Relaxed structures from a DFT study of these cases:
- a 2-atom Pd cluster on bare β-Mo2N(001)
- a single Pd adatom on bare β-Mo2N(001)
- a 3-atom Pd cluster on bare β-Mo2N(001)
- a 4-atom Pd cluster on bare β-Mo2N(001)
- a 5-atom Pd cluster on bare β-Mo2N(001)
- a 6-atom Pd cluster on bare β-Mo2N(001)

They can include metastable forms and reference structures, such as a clean host or a free molecule. Learned potentials proposed many of the starting structures, and made any amorphous part.

A slab (Mo64N32Pd3), relaxed in PBEsol with the first 48 atoms held:
99
Lattice="12.0144 0 0 0 12.0144 0 0 0 24.9" pbc="T T F"
Mo 3.004 0 2
Mo 9.011 0 2
Mo 0 3.004 2
Mo 6.007 3.004 2
Mo 3.004 6.007 2
Mo 9.011 6.007 2
Mo 0 9.011 2
Mo 6.007 9.011 2
N 4.505 1.502 2.11
N 10.513 1.502 2.11
N 1.502 4.505 2.11
N 7.509 4.505 2.11
N 4.505 7.509 2.11
N 10.513 7.509 2.11
N 1.502 10.513 2.11
N 7.509 10.513 2.11
Mo 0 0 2.221
Mo 6.007 0 2.221
Mo 3.004 3.004 2.221
Mo 9.011 3.004 2.221
Mo 0 6.007 2.221
Mo 6.007 6.007 2.221
Mo 3.004 9.011 2.221
Mo 9.011 9.011 2.221
Mo 1.502 1.502 3.975
Mo 7.509 1.502 3.975
Mo 4.505 4.505 3.975
Mo 10.513 4.505 3.975
Mo 1.502 7.509 3.975
Mo 7.509 7.509 3.975
Mo 4.505 10.513 3.975
Mo 10.513 10.513 3.975
N 3.004 0 4.085
N 9.011 0 4.085
N 0 3.004 4.085
N 6.007 3.004 4.085
N 3.004 6.007 4.085
N 9.011 6.007 4.085
N 0 9.011 4.085
N 6.007 9.011 4.085
Mo 4.505 1.502 4.196
Mo 10.513 1.502 4.196
Mo 1.502 4.505 4.196
Mo 7.509 4.505 4.196
Mo 4.505 7.509 4.196
Mo 10.513 7.509 4.196
Mo 1.502 10.513 4.196
Mo 7.509 10.513 4.196
Mo 3.014 3.015 6.036
N 4.512 4.512 6.045
N 1.507 1.507 6.083
N 7.511 1.5 6.055
N 10.507 4.514 6.066
N 1.5 7.511 6.055
N 7.506 7.506 6.058
Mo 9.006 9.007 6.15
N 4.513 10.507 6.066
N 10.51 10.51 6.059
Mo 0.001 0.001 6.159
Mo 9.009 3.01 6.156
Mo 12.009 3.01 6.241
Mo 6 6 6.168
Mo 12 6.015 6.162
Mo 3.01 9.01 6.156
Mo 3.009 12.008 6.241
Mo 6.015 11.999 6.162
Mo 6.034 3.03 6.258
Mo 3.029 6.033 6.258
Mo 9.007 6.015 6.266
Mo 6.015 9.008 6.266
Mo 11.992 8.986 6.264
Mo 8.986 11.991 6.264
Mo 7.519 4.508 7.949
Mo 4.508 7.519 7.949
Mo 4.473 1.478 7.983
Mo 7.484 1.507 8.027
Mo 10.55 1.554 7.98
Mo 1.479 4.473 7.984
Mo 4.538 4.538 8.034
Mo 1.507 7.483 8.027
Mo 7.513 7.514 8.03
Mo 10.514 7.514 7.952
Mo 7.514 10.514 7.952
Mo 10.498 10.497 8.029
Mo 1.555 10.551 7.98
Mo 1.407 1.406 8.094
N 3.039 3.039 8.101
Mo 10.553 4.469 8.061
Mo 4.469 10.554 8.062
N 8.977 3.006 8.289
N 6.026 6.026 8.331
N 11.994 6.041 8.302
N 3.007 8.977 8.289
N 9.004 9.004 8.321
N 6.041 11.994 8.302
N 11.951 11.951 8.3
Pd 3.001 0.051 9.773
Pd 0.049 3 9.772
Pd 2.745 2.748 10.112

A slab (Mo64N32Pd3), relaxed in PBEsol with the first 48 atoms held:
99
Lattice="12.0144 0 0 0 12.0144 0 0 0 24.9" pbc="T T F"
Mo 3.004 0 2
Mo 9.011 0 2
Mo 0 3.004 2
Mo 6.007 3.004 2
Mo 3.004 6.007 2
Mo 9.011 6.007 2
Mo 0 9.011 2
Mo 6.007 9.011 2
N 4.505 1.502 2.11
N 10.513 1.502 2.11
N 1.502 4.505 2.11
N 7.509 4.505 2.11
N 4.505 7.509 2.11
N 10.513 7.509 2.11
N 1.502 10.513 2.11
N 7.509 10.513 2.11
Mo 0 0 2.221
Mo 6.007 0 2.221
Mo 3.004 3.004 2.221
Mo 9.011 3.004 2.221
Mo 0 6.007 2.221
Mo 6.007 6.007 2.221
Mo 3.004 9.011 2.221
Mo 9.011 9.011 2.221
Mo 1.502 1.502 3.975
Mo 7.509 1.502 3.975
Mo 4.505 4.505 3.975
Mo 10.513 4.505 3.975
Mo 1.502 7.509 3.975
Mo 7.509 7.509 3.975
Mo 4.505 10.513 3.975
Mo 10.513 10.513 3.975
N 3.004 0 4.085
N 9.011 0 4.085
N 0 3.004 4.085
N 6.007 3.004 4.085
N 3.004 6.007 4.085
N 9.011 6.007 4.085
N 0 9.011 4.085
N 6.007 9.011 4.085
Mo 4.505 1.502 4.196
Mo 10.513 1.502 4.196
Mo 1.502 4.505 4.196
Mo 7.509 4.505 4.196
Mo 4.505 7.509 4.196
Mo 10.513 7.509 4.196
Mo 1.502 10.513 4.196
Mo 7.509 10.513 4.196
N 1.5 1.507 6.062
N 7.519 1.495 6.058
N 4.513 4.501 6.068
N 10.519 4.495 6.057
Mo 6.006 6.009 6.063
N 1.498 7.51 6.062
N 7.514 7.501 6.067
Mo 2.982 9.032 6.139
N 4.504 10.516 6.062
N 10.507 10.514 6.062
Mo 12.01 0.005 6.153
Mo 3.013 3.017 6.173
Mo 9.021 2.993 6.164
Mo 0.003 6.009 6.154
Mo 2.98 5.978 6.235
Mo 6.036 9.033 6.235
Mo 8.997 9.001 6.173
Mo 6.006 12.011 6.155
Mo 2.996 0.003 6.265
Mo 9.03 0.015 6.263
Mo 6.017 2.993 6.265
Mo 11.999 2.984 6.263
Mo 9.021 5.997 6.264
Mo 12.011 9.019 6.265
Mo 4.513 1.505 7.94
Mo 10.519 1.495 7.946
Mo 7.513 4.501 7.94
Mo 10.51 7.502 7.94
Mo 1.5 10.514 7.944
Mo 1.498 1.496 8.031
Mo 7.519 1.504 8.028
Mo 1.524 4.543 7.981
Mo 10.511 4.496 8.028
Mo 4.495 7.52 8.03
Mo 7.47 10.489 7.981
Mo 10.521 10.517 8.031
Mo 4.428 4.482 8.071
N 6.076 5.942 8.127
Mo 1.552 7.469 8.051
Mo 7.534 7.587 8.069
Mo 4.548 10.462 8.051
N 6.003 0.028 8.294
N 12.01 0.006 8.325
N 2.98 2.958 8.327
N 9.036 2.979 8.327
N 11.987 6.012 8.292
N 9.058 9.036 8.326
N 2.962 9.053 8.266
Pd 3.03 6.01 9.771
Pd 6.002 8.974 9.773
Pd 5.707 6.293 10.129

A slab (Mo64N32Pd3, net moment 0.1 μB), relaxed in r2SCAN+rVV10 with the first 48 atoms held:
99
Lattice="12.0144 0 0 0 12.0144 0 0 0 24.9" pbc="T T F"
Mo 3.004 0 2
Mo 9.011 0 2
Mo 0 3.004 2
Mo 6.007 3.004 2
Mo 3.004 6.007 2
Mo 9.011 6.007 2
Mo 0 9.011 2
Mo 6.007 9.011 2
N 4.505 1.502 2.11
N 10.513 1.502 2.11
N 1.502 4.505 2.11
N 7.509 4.505 2.11
N 4.505 7.509 2.11
N 10.513 7.509 2.11
N 1.502 10.513 2.11
N 7.509 10.513 2.11
Mo 0 0 2.221
Mo 6.007 0 2.221
Mo 3.004 3.004 2.221
Mo 9.011 3.004 2.221
Mo 0 6.007 2.221
Mo 6.007 6.007 2.221
Mo 3.004 9.011 2.221
Mo 9.011 9.011 2.221
Mo 1.502 1.502 3.975
Mo 7.509 1.502 3.975
Mo 4.505 4.505 3.975
Mo 10.513 4.505 3.975
Mo 1.502 7.509 3.975
Mo 7.509 7.509 3.975
Mo 4.505 10.513 3.975
Mo 10.513 10.513 3.975
N 3.004 0 4.085
N 9.011 0 4.085
N 0 3.004 4.085
N 6.007 3.004 4.085
N 3.004 6.007 4.085
N 9.011 6.007 4.085
N 0 9.011 4.085
N 6.007 9.011 4.085
Mo 4.505 1.502 4.196
Mo 10.513 1.502 4.196
Mo 1.502 4.505 4.196
Mo 7.509 4.505 4.196
Mo 4.505 7.509 4.196
Mo 10.513 7.509 4.196
Mo 1.502 10.513 4.196
Mo 7.509 10.513 4.196
Mo 6.006 6.008 6.011
N 1.502 1.509 6.083
N 7.515 1.492 6.074
N 4.515 4.501 6.084
N 10.518 4.494 6.074
N 1.496 7.509 6.076
N 7.51 7.495 6.084
N 4.501 10.514 6.076
N 10.501 10.509 6.083
Mo 12.008 0.006 6.176
Mo 3.018 3.025 6.203
Mo 9.02 2.995 6.186
Mo 0.006 6.01 6.176
Mo 2.985 9.029 6.153
Mo 8.989 8.997 6.202
Mo 6.004 12.008 6.175
Mo 2.99 -0.001 6.299
Mo 9.028 0.015 6.298
Mo 6.017 2.994 6.296
Mo 11.996 2.982 6.298
Mo 2.979 5.978 6.264
Mo 9.016 5.993 6.296
Mo 6.035 9.034 6.264
Mo 12.012 9.022 6.298
Mo 4.511 1.503 7.96
Mo 10.516 1.496 7.971
Mo 1.517 4.542 8.001
Mo 7.495 4.516 7.955
Mo 4.512 7.499 8.044
Mo 10.51 7.502 7.96
Mo 1.502 10.511 7.966
Mo 7.471 10.495 8.002
Mo 1.49 1.488 8.066
Mo 7.518 1.515 8.06
Mo 4.396 4.471 8.103
Mo 10.5 4.496 8.06
N 6.055 5.959 8.067
Mo 1.561 7.454 8.08
Mo 7.544 7.619 8.102
Mo 4.561 10.453 8.08
Mo 10.527 10.524 8.066
N 6.005 0.032 8.334
N 11.982 6.009 8.335
N 2.963 9.051 8.299
N 12.008 0.007 8.381
N 2.963 2.945 8.387
N 9.031 2.983 8.373
N 9.071 9.051 8.386
Pd 3.043 6.011 9.836
Pd 6.003 8.97 9.835
Pd 5.744 6.266 10.169

A slab (Mo64N32Pd3), relaxed in RPBE with the first 48 atoms held:
99
Lattice="12.0144 0 0 0 12.0144 0 0 0 24.9" pbc="T T F"
Mo 3.004 0 2
Mo 9.011 0 2
Mo 0 3.004 2
Mo 6.007 3.004 2
Mo 3.004 6.007 2
Mo 9.011 6.007 2
Mo 0 9.011 2
Mo 6.007 9.011 2
N 4.505 1.502 2.11
N 10.513 1.502 2.11
N 1.502 4.505 2.11
N 7.509 4.505 2.11
N 4.505 7.509 2.11
N 10.513 7.509 2.11
N 1.502 10.513 2.11
N 7.509 10.513 2.11
Mo 0 0 2.221
Mo 6.007 0 2.221
Mo 3.004 3.004 2.221
Mo 9.011 3.004 2.221
Mo 0 6.007 2.221
Mo 6.007 6.007 2.221
Mo 3.004 9.011 2.221
Mo 9.011 9.011 2.221
Mo 1.502 1.502 3.975
Mo 7.509 1.502 3.975
Mo 4.505 4.505 3.975
Mo 10.513 4.505 3.975
Mo 1.502 7.509 3.975
Mo 7.509 7.509 3.975
Mo 4.505 10.513 3.975
Mo 10.513 10.513 3.975
N 3.004 0 4.085
N 9.011 0 4.085
N 0 3.004 4.085
N 6.007 3.004 4.085
N 3.004 6.007 4.085
N 9.011 6.007 4.085
N 0 9.011 4.085
N 6.007 9.011 4.085
Mo 4.505 1.502 4.196
Mo 10.513 1.502 4.196
Mo 1.502 4.505 4.196
Mo 7.509 4.505 4.196
Mo 4.505 7.509 4.196
Mo 10.513 7.509 4.196
Mo 1.502 10.513 4.196
Mo 7.509 10.513 4.196
N 1.502 1.509 6.132
N 7.515 1.496 6.125
N 4.51 4.501 6.125
N 10.518 4.499 6.125
Mo 6.002 6.012 6.128
N 1.5 7.512 6.131
N 7.513 7.504 6.126
N 4.502 10.515 6.13
N 10.506 10.513 6.132
Mo 12.01 0.005 6.246
Mo 2.994 9.021 6.245
Mo 9.03 0.018 6.347
Mo 3.015 3.024 6.266
Mo 9.015 2.999 6.255
Mo 11.997 2.984 6.347
Mo 0.005 6.012 6.251
Mo 2.984 5.987 6.318
Mo 6.027 9.03 6.318
Mo 8.991 8.999 6.266
Mo 6.003 12.009 6.251
Mo 2.995 0.004 6.353
Mo 6.019 3 6.351
Mo 9.014 5.996 6.351
Mo 12.011 9.02 6.353
Mo 1.492 1.491 8.139
Mo 4.508 1.502 8.059
Mo 7.518 1.511 8.134
Mo 10.516 1.499 8.065
Mo 1.524 4.545 8.1
Mo 7.505 4.51 8.061
Mo 10.504 4.497 8.134
Mo 10.513 7.507 8.059
Mo 1.5 10.514 8.065
Mo 7.47 10.491 8.1
Mo 10.524 10.522 8.138
Mo 4.416 4.499 8.175
N 6.056 5.957 8.234
Mo 1.551 7.46 8.163
Mo 4.515 7.499 8.179
Mo 7.515 7.599 8.176
Mo 4.554 10.464 8.163
N 6.006 0.036 8.446
N 11.979 6.009 8.446
N 2.961 9.053 8.421
N 12.006 0.008 8.489
N 2.977 2.956 8.475
N 9.03 2.985 8.481
N 9.058 9.037 8.475
Pd 3.013 5.996 10.004
Pd 6.019 9.005 10.005
Pd 5.784 6.235 10.363

A slab (Mo64N32Pd4), relaxed in PBEsol with the first 48 atoms held:
100
Lattice="12.0144 0 0 0 12.0144 0 0 0 24.9" pbc="T T F"
Mo 3.004 0 2
Mo 9.011 0 2
Mo 0 3.004 2
Mo 6.007 3.004 2
Mo 3.004 6.007 2
Mo 9.011 6.007 2
Mo 0 9.011 2
Mo 6.007 9.011 2
N 4.505 1.502 2.11
N 10.513 1.502 2.11
N 1.502 4.505 2.11
N 7.509 4.505 2.11
N 4.505 7.509 2.11
N 10.513 7.509 2.11
N 1.502 10.513 2.11
N 7.509 10.513 2.11
Mo 0 0 2.221
Mo 6.007 0 2.221
Mo 3.004 3.004 2.221
Mo 9.011 3.004 2.221
Mo 0 6.007 2.221
Mo 6.007 6.007 2.221
Mo 3.004 9.011 2.221
Mo 9.011 9.011 2.221
Mo 1.502 1.502 3.975
Mo 7.509 1.502 3.975
Mo 4.505 4.505 3.975
Mo 10.513 4.505 3.975
Mo 1.502 7.509 3.975
Mo 7.509 7.509 3.975
Mo 4.505 10.513 3.975
Mo 10.513 10.513 3.975
N 3.004 0 4.085
N 9.011 0 4.085
N 0 3.004 4.085
N 6.007 3.004 4.085
N 3.004 6.007 4.085
N 9.011 6.007 4.085
N 0 9.011 4.085
N 6.007 9.011 4.085
Mo 4.505 1.502 4.196
Mo 10.513 1.502 4.196
Mo 1.502 4.505 4.196
Mo 7.509 4.505 4.196
Mo 4.505 7.509 4.196
Mo 10.513 7.509 4.196
Mo 1.502 10.513 4.196
Mo 7.509 10.513 4.196
Mo 6.016 6.014 5.975
Mo 12.008 0.002 6.143
N 1.501 1.504 6.06
N 7.52 1.495 6.069
N 4.511 4.51 6.078
N 10.521 4.494 6.054
N 1.494 7.515 6.064
N 7.521 7.504 6.064
N 4.502 10.513 6.066
N 10.51 10.51 6.059
Mo 6.007 -0.001 6.154
Mo 3.008 3.011 6.169
Mo 6.008 2.992 6.238
Mo 9.024 2.98 6.167
Mo 0.004 6.009 6.152
Mo 2.968 5.979 6.222
Mo 9.045 6.025 6.248
Mo 2.978 9.035 6.161
Mo 6.044 9.039 6.234
Mo 9 9.001 6.178
Mo 9.029 0.009 6.265
Mo 11.995 2.985 6.266
Mo -0.001 9.019 6.268
Mo 2.985 11.999 6.263
Mo 10.509 7.495 7.945
Mo 1.491 1.482 8.027
Mo 10.518 1.497 7.952
Mo 4.567 1.553 7.983
Mo 7.485 4.485 7.952
Mo 10.478 4.517 8.023
Mo 1.55 4.566 7.983
N 6.04 5.996 7.996
Mo 4.491 7.515 7.992
Mo 1.498 10.523 7.95
Mo 7.459 10.481 7.988
Mo 10.518 10.522 8.028
Mo 7.471 1.567 8.062
Mo 4.397 4.402 8.087
Mo 1.575 7.458 8.055
Mo 7.547 7.603 8.068
Mo 4.56 10.421 8.055
N 12.006 0 8.329
N 2.93 2.934 8.321
N 9.056 2.978 8.316
N 11.988 6.01 8.286
N 9.068 9.042 8.337
N 2.949 9.06 8.296
N 6.006 12.012 8.268
Pd 6.02 3.197 9.795
Pd 3.113 6.019 9.782
Pd 5.97 8.814 9.803
Pd 5.84 6.016 10.066

A slab (Mo64N32Pd4), relaxed in PBEsol with the first 48 atoms held:
100
Lattice="12.0144 0 0 0 12.0144 0 0 0 24.9" pbc="T T F"
Mo 3.004 0 2
Mo 9.011 0 2
Mo 0 3.004 2
Mo 6.007 3.004 2
Mo 3.004 6.007 2
Mo 9.011 6.007 2
Mo 0 9.011 2
Mo 6.007 9.011 2
N 4.505 1.502 2.11
N 10.513 1.502 2.11
N 1.502 4.505 2.11
N 7.509 4.505 2.11
N 4.505 7.509 2.11
N 10.513 7.509 2.11
N 1.502 10.513 2.11
N 7.509 10.513 2.11
Mo 0 0 2.221
Mo 6.007 0 2.221
Mo 3.004 3.004 2.221
Mo 9.011 3.004 2.221
Mo 0 6.007 2.221
Mo 6.007 6.007 2.221
Mo 3.004 9.011 2.221
Mo 9.011 9.011 2.221
Mo 1.502 1.502 3.975
Mo 7.509 1.502 3.975
Mo 4.505 4.505 3.975
Mo 10.513 4.505 3.975
Mo 1.502 7.509 3.975
Mo 7.509 7.509 3.975
Mo 4.505 10.513 3.975
Mo 10.513 10.513 3.975
N 3.004 0 4.085
N 9.011 0 4.085
N 0 3.004 4.085
N 6.007 3.004 4.085
N 3.004 6.007 4.085
N 9.011 6.007 4.085
N 0 9.011 4.085
N 6.007 9.011 4.085
Mo 4.505 1.502 4.196
Mo 10.513 1.502 4.196
Mo 1.502 4.505 4.196
Mo 7.509 4.505 4.196
Mo 4.505 7.509 4.196
Mo 10.513 7.509 4.196
Mo 1.502 10.513 4.196
Mo 7.509 10.513 4.196
N 1.506 1.5 6.054
N 7.512 1.506 6.07
Mo 9.003 3.021 6.091
N 4.5 4.505 6.064
N 10.511 4.51 6.055
N 1.501 7.503 6.064
N 7.505 7.518 6.064
N 4.514 10.509 6.064
N 10.516 10.516 6.07
Mo 0.018 12.007 6.089
Mo 6.018 0.001 6.173
Mo 0.025 3.029 6.234
Mo 2.991 2.997 6.172
Mo 5.995 6.01 6.158
Mo 12.008 5.995 6.172
Mo 3.006 8.999 6.158
Mo 9.011 9.021 6.173
Mo 6.008 3.007 6.277
Mo 3.025 6.029 6.264
Mo 9.004 6.023 6.26
Mo 0.003 9.012 6.276
Mo 6.016 9.02 6.274
Mo 3.019 12.008 6.26
Mo 8.987 11.99 6.26
Mo 4.494 1.505 7.941
Mo 10.527 1.517 7.891
Mo 7.5 4.534 7.937
Mo 4.508 7.513 7.943
Mo 10.516 7.498 7.941
Mo 1.529 10.505 7.937
Mo 7.514 10.517 7.949
Mo 1.478 4.481 7.999
Mo 4.514 4.527 8.036
Mo 1.523 7.518 8.036
Mo 7.516 7.5 8.032
Mo 4.496 10.52 8.032
Mo 7.451 1.451 8.063
Mo 1.51 1.562 8.053
Mo 10.574 4.513 8.053
Mo 10.462 10.453 8.062
N 8.934 3.095 8.205
N 0.089 11.938 8.203
N 3.053 3.022 8.319
N 5.99 6.036 8.332
N 0.019 6.056 8.319
N 3.031 8.995 8.332
N 8.989 8.987 8.346
N 5.984 11.993 8.346
Pd 11.959 2.947 9.743
Pd 11.178 0.244 10.044
Pd 9.257 2.169 10.045
Pd 10.96 1.946 11.956

A slab (Mo64N32Pd4, net moment 0.2 μB), relaxed in r2SCAN+rVV10 with the first 48 atoms held:
100
Lattice="12.0144 0 0 0 12.0144 0 0 0 24.9" pbc="T T F"
Mo 3.004 0 2
Mo 9.011 0 2
Mo 0 3.004 2
Mo 6.007 3.004 2
Mo 3.004 6.007 2
Mo 9.011 6.007 2
Mo 0 9.011 2
Mo 6.007 9.011 2
N 4.505 1.502 2.11
N 10.513 1.502 2.11
N 1.502 4.505 2.11
N 7.509 4.505 2.11
N 4.505 7.509 2.11
N 10.513 7.509 2.11
N 1.502 10.513 2.11
N 7.509 10.513 2.11
Mo 0 0 2.221
Mo 6.007 0 2.221
Mo 3.004 3.004 2.221
Mo 9.011 3.004 2.221
Mo 0 6.007 2.221
Mo 6.007 6.007 2.221
Mo 3.004 9.011 2.221
Mo 9.011 9.011 2.221
Mo 1.502 1.502 3.975
Mo 7.509 1.502 3.975
Mo 4.505 4.505 3.975
Mo 10.513 4.505 3.975
Mo 1.502 7.509 3.975
Mo 7.509 7.509 3.975
Mo 4.505 10.513 3.975
Mo 10.513 10.513 3.975
N 3.004 0 4.085
N 9.011 0 4.085
N 0 3.004 4.085
N 6.007 3.004 4.085
N 3.004 6.007 4.085
N 9.011 6.007 4.085
N 0 9.011 4.085
N 6.007 9.011 4.085
Mo 4.505 1.502 4.196
Mo 10.513 1.502 4.196
Mo 1.502 4.505 4.196
Mo 7.509 4.505 4.196
Mo 4.505 7.509 4.196
Mo 10.513 7.509 4.196
Mo 1.502 10.513 4.196
Mo 7.509 10.513 4.196
Mo 6.016 6.013 5.952
N 1.502 1.509 6.079
N 7.518 1.494 6.083
N 4.513 4.513 6.091
N 10.517 4.492 6.072
N 1.494 7.514 6.083
N 7.513 7.497 6.088
N 4.498 10.513 6.078
N 10.505 10.505 6.077
Mo 6.003 0.002 6.154
Mo 12.005 0.005 6.163
Mo 3.012 3.017 6.197
Mo 9.029 2.971 6.193
Mo 0.003 6.009 6.174
Mo 2.974 9.042 6.188
Mo 8.996 8.996 6.201
Mo 9.029 0.012 6.298
Mo 6.004 2.99 6.265
Mo 11.99 2.982 6.302
Mo 2.96 5.97 6.25
Mo 9.046 6.028 6.284
Mo -0.001 9.018 6.301
Mo 6.056 9.053 6.261
Mo 2.98 11.997 6.295
Mo 10.514 1.497 7.975
Mo 4.573 1.556 8.002
Mo 7.469 4.497 7.968
Mo 1.559 4.574 8.006
N 6.007 5.993 7.983
Mo 4.495 7.513 8.001
Mo 10.504 7.486 7.969
Mo 1.498 10.525 7.972
Mo 7.447 10.48 8.004
Mo 1.485 1.468 8.059
Mo 7.477 1.602 8.09
Mo 4.382 4.38 8.11
Mo 10.471 4.521 8.057
Mo 1.591 7.438 8.086
Mo 7.556 7.634 8.109
Mo 4.554 10.398 8.082
Mo 10.518 10.524 8.059
N 6.006 0.002 8.277
N 11.987 6.009 8.333
N 2.935 9.059 8.347
N 2.907 2.913 8.378
N 9.059 2.988 8.368
N 9.08 9.054 8.394
N 11.997 12.013 8.378
Pd 3.208 6.03 9.844
Pd 6.02 3.219 9.857
Pd 5.964 8.824 9.861
Pd 5.998 6.048 10.116

A slab (Mo64N32Pd4), relaxed in RPBE with the first 48 atoms held:
100
Lattice="12.0144 0 0 0 12.0144 0 0 0 24.9" pbc="T T F"
Mo 3.004 0 2
Mo 9.011 0 2
Mo 0 3.004 2
Mo 6.007 3.004 2
Mo 3.004 6.007 2
Mo 9.011 6.007 2
Mo 0 9.011 2
Mo 6.007 9.011 2
N 4.505 1.502 2.11
N 10.513 1.502 2.11
N 1.502 4.505 2.11
N 7.509 4.505 2.11
N 4.505 7.509 2.11
N 10.513 7.509 2.11
N 1.502 10.513 2.11
N 7.509 10.513 2.11
Mo 0 0 2.221
Mo 6.007 0 2.221
Mo 3.004 3.004 2.221
Mo 9.011 3.004 2.221
Mo 0 6.007 2.221
Mo 6.007 6.007 2.221
Mo 3.004 9.011 2.221
Mo 9.011 9.011 2.221
Mo 1.502 1.502 3.975
Mo 7.509 1.502 3.975
Mo 4.505 4.505 3.975
Mo 10.513 4.505 3.975
Mo 1.502 7.509 3.975
Mo 7.509 7.509 3.975
Mo 4.505 10.513 3.975
Mo 10.513 10.513 3.975
N 3.004 0 4.085
N 9.011 0 4.085
N 0 3.004 4.085
N 6.007 3.004 4.085
N 3.004 6.007 4.085
N 9.011 6.007 4.085
N 0 9.011 4.085
N 6.007 9.011 4.085
Mo 4.505 1.502 4.196
Mo 10.513 1.502 4.196
Mo 1.502 4.505 4.196
Mo 7.509 4.505 4.196
Mo 4.505 7.509 4.196
Mo 10.513 7.509 4.196
Mo 1.502 10.513 4.196
Mo 7.509 10.513 4.196
Mo 6.013 6.018 6.046
N 1.502 1.508 6.13
N 7.516 1.496 6.133
N 4.509 4.51 6.134
N 10.519 4.498 6.122
N 1.497 7.517 6.135
N 7.516 7.505 6.131
N 4.5 10.515 6.128
N 10.508 10.508 6.128
Mo 12.007 0.004 6.234
Mo 6.004 0.001 6.25
Mo 9.031 0.012 6.347
Mo 3.013 3.019 6.267
Mo 6.012 2.997 6.319
Mo 9.015 2.988 6.257
Mo 11.993 2.983 6.35
Mo 0.006 6.012 6.253
Mo 2.97 5.985 6.302
Mo 9.039 6.02 6.337
Mo 2.991 9.026 6.262
Mo 6.038 9.041 6.316
Mo 8.994 8.997 6.268
Mo 2.982 12 6.345
Mo 12.011 9.016 6.356
Mo 1.484 1.471 8.133
Mo 10.512 1.498 8.067
Mo 4.56 1.551 8.102
Mo 7.465 4.49 8.08
Mo 10.486 4.514 8.129
Mo 1.554 4.565 8.101
N 6.002 5.99 8.103
Mo 4.499 7.508 8.127
Mo 10.508 7.495 8.064
Mo 1.501 10.523 8.065
Mo 7.46 10.482 8.102
Mo 10.518 10.524 8.133
Mo 7.473 1.576 8.166
Mo 4.404 4.412 8.189
Mo 1.577 7.439 8.167
Mo 7.532 7.611 8.184
Mo 4.557 10.432 8.162
N 6.008 0.003 8.412
N 2.944 9.063 8.449
N 2.921 2.928 8.472
N 9.055 2.987 8.465
N 11.982 6.008 8.451
N 9.069 9.04 8.489
N 11.998 12.013 8.49
Pd 6.002 3.164 10.012
Pd 3.162 6.01 10.008
Pd 5.995 8.89 10.015
Pd 6.051 6.055 10.298

A slab (Mo64N32Pd4, net moment 0.3 μB), relaxed in r2SCAN+rVV10 with the first 48 atoms held:
100
Lattice="12.0144 0 0 0 12.0144 0 0 0 24.9" pbc="T T F"
Mo 3.004 0 2
Mo 9.011 0 2
Mo 0 3.004 2
Mo 6.007 3.004 2
Mo 3.004 6.007 2
Mo 9.011 6.007 2
Mo 0 9.011 2
Mo 6.007 9.011 2
N 4.505 1.502 2.11
N 10.513 1.502 2.11
N 1.502 4.505 2.11
N 7.509 4.505 2.11
N 4.505 7.509 2.11
N 10.513 7.509 2.11
N 1.502 10.513 2.11
N 7.509 10.513 2.11
Mo 0 0 2.221
Mo 6.007 0 2.221
Mo 3.004 3.004 2.221
Mo 9.011 3.004 2.221
Mo 0 6.007 2.221
Mo 6.007 6.007 2.221
Mo 3.004 9.011 2.221
Mo 9.011 9.011 2.221
Mo 1.502 1.502 3.975
Mo 7.509 1.502 3.975
Mo 4.505 4.505 3.975
Mo 10.513 4.505 3.975
Mo 1.502 7.509 3.975
Mo 7.509 7.509 3.975
Mo 4.505 10.513 3.975
Mo 10.513 10.513 3.975
N 3.004 0 4.085
N 9.011 0 4.085
N 0 3.004 4.085
N 6.007 3.004 4.085
N 3.004 6.007 4.085
N 9.011 6.007 4.085
N 0 9.011 4.085
N 6.007 9.011 4.085
Mo 4.505 1.502 4.196
Mo 10.513 1.502 4.196
Mo 1.502 4.505 4.196
Mo 7.509 4.505 4.196
Mo 4.505 7.509 4.196
Mo 10.513 7.509 4.196
Mo 1.502 10.513 4.196
Mo 7.509 10.513 4.196
N 1.504 1.495 6.068
N 7.511 1.505 6.085
Mo 9.002 3.019 6.076
N 4.494 4.501 6.084
N 10.506 4.508 6.068
N 1.497 7.498 6.084
N 7.504 7.517 6.082
N 4.514 10.507 6.082
N 10.516 10.515 6.085
Mo 0.015 12.006 6.075
Mo 6.021 0.001 6.193
Mo 2.984 2.994 6.198
Mo 5.993 6.011 6.182
Mo 12.005 5.988 6.198
Mo 3.008 8.996 6.182
Mo 9.012 9.024 6.193
Mo 0.024 3.027 6.261
Mo 6.01 3.009 6.309
Mo 3.029 6.032 6.299
Mo 9 6.017 6.291
Mo 0.005 9.013 6.309
Mo 6.009 9.013 6.309
Mo 3.014 12.003 6.29
Mo 8.982 11.986 6.295
Mo 10.528 1.518 7.923
Mo 4.492 1.505 7.958
Mo 1.483 4.486 8.017
Mo 7.508 4.524 7.956
Mo 4.506 7.51 7.968
Mo 10.516 7.495 7.958
Mo 1.52 10.512 7.956
Mo 7.509 10.513 7.964
Mo 7.438 1.436 8.093
Mo 1.516 1.593 8.081
Mo 4.528 4.531 8.07
Mo 10.604 4.517 8.081
Mo 1.527 7.531 8.07
Mo 7.521 7.489 8.064
Mo 10.447 10.44 8.093
Mo 4.485 10.525 8.064
N 8.948 3.088 8.193
N 0.085 11.952 8.191
N 3.065 3.036 8.371
N 5.996 6.036 8.384
N 0.032 6.068 8.371
N 3.032 8.999 8.385
N 8.982 8.98 8.398
N 5.976 11.986 8.397
Pd 11.948 2.935 9.808
Pd 11.146 0.197 10.071
Pd 9.212 2.137 10.074
Pd 10.909 1.892 12.003
